Relaxed structures: Y5P4Sb

In Y5P4Sb, every Y atom was replaced by Sc, La or Er. Each began in the structure of Y5P4Sb, and the atoms and the lattice relaxed within its symmetry.

Sc5P4Sb (R-3m), relaxed in PBEsol (VASP):
{"group": "R-3m", "cell": {"a": 3.749, "c": 47.465}, "sites": [["P", "6c", 0, 0, 0.0954], ["P", "6c", 0, 0, 0.3016], ["Sb", "3b", 0, 0, 0.5], ["Sc", "3a", 0, 0, 0], ["Sc", "6c", 0, 0, 0.2081], ["Sc", "6c", 0, 0, 0.3961]]}

La5P4Sb (R-3m), relaxed in PBEsol (VASP):
{"group": "R-3m", "cell": {"a": 4.264, "c": 53.174}, "sites": [["La", "3a", 0, 0, 0], ["La", "6c", 0, 0, 0.2054], ["La", "6c", 0, 0, 0.3973], ["P", "6c", 0, 0, 0.0969], ["P", "6c", 0, 0, 0.3011], ["Sb", "3b", 0, 0, 0.5]]}

Sc5P4Sb (R-3m), held on the lattice of Y5P4Sb, relaxed in r2SCAN (VASP):
{"group": "R-3m", "cell": {"a": 4.06, "c": 50.722}, "sites": [["P", "6c", 0, 0, 0.0959], ["P", "6c", 0, 0, 0.3014], ["Sb", "3b", 0, 0, 0.5], ["Sc", "3a", 0, 0, 0], ["Sc", "6c", 0, 0, 0.2076], ["Sc", "6c", 0, 0, 0.3963]]}

Sc5P4Sb (R-3m), held on the lattice of Y5P4Sb, relaxed in PBEsol (VASP):
{"group": "R-3m", "cell": {"a": 4.001, "c": 50.149}, "sites": [["P", "6c", 0, 0, 0.0953], ["P", "6c", 0, 0, 0.3017], ["Sb", "3b", 0, 0, 0.5], ["Sc", "3a", 0, 0, 0], ["Sc", "6c", 0, 0, 0.2089], ["Sc", "6c", 0, 0, 0.3956]]}
